Relaxed crystal structures

SrZn2 (Fd-3m), relaxed in r2SCAN:
{"group": "Fd-3m", "origin": 2, "cell": {"a": 8.122}, "sites": [["Sr", "8b", 0.375, 0.375, 0.375], ["Zn", "16c", 0, 0, 0]]}

SrZn2 (P4332), relaxed in r2SCAN:
{"group": "P4_332", "cell": {"a": 6.707}, "sites": [["Sr", "4a", 0.125, 0.125, 0.125], ["Zn", "8c", 0.4159, 0.4159, 0.4159]]}

SrZn2 (P4/nmm), relaxed in r2SCAN:
{"group": "P4/nmm", "origin": 2, "cell": {"a": 4.47, "c": 7.416}, "sites": [["Sr", "2c", 0.25, 0.25, 0.677], ["Zn", "2a", 0.75, 0.25, 0], ["Zn", "2c", 0.25, 0.25, 0.1826]]}

SrZn2 (P42/mmc), no spin, relaxed in r2SCAN:
{"group": "P4_2/mmc", "cell": {"a": 4.388, "c": 15.704}, "sites": [["Sr", "2d", 0, 0.5, 0.5], ["Sr", "2f", 0.5, 0.5, 0.25], ["Zn", "4i", 0, 0.5, 0.0841], ["Zn", "4g", 0, 0, 0.167]]}

SrZn2 (P-62m), relaxed in r2SCAN:
{"group": "P-62m", "cell": {"a": 7.591, "c": 4.324}, "sites": [["Sr", "3g", 0.5848, 0, 0.5], ["Zn", "3f", 0.2184, 0, 0], ["Zn", "2c", "1/3", "2/3", 0], ["Zn", "1b", 0, 0, 0.5]]}

SrZn2 (Cmcm), no spin, relaxed in r2SCAN:
{"group": "Cmcm", "cell": {"a": 3.759, "b": 20.752, "c": 4.097}, "sites": [["Sr", "4c", 0, 0.1157, 0.25], ["Zn", "4c", 0, 0.7524, 0.25], ["Zn", "4c", 0, 0.4697, 0.25]]}

SrZn2 (I4/mmm), relaxed in r2SCAN:
{"group": "I4/mmm", "cell": {"a": 4.433, "c": 15.04}, "sites": [["Sr", "4e", 0, 0, 0.3371], ["Zn", "4c", 0, 0.5, 0], ["Zn", "4e", 0, 0, 0.0934]]}
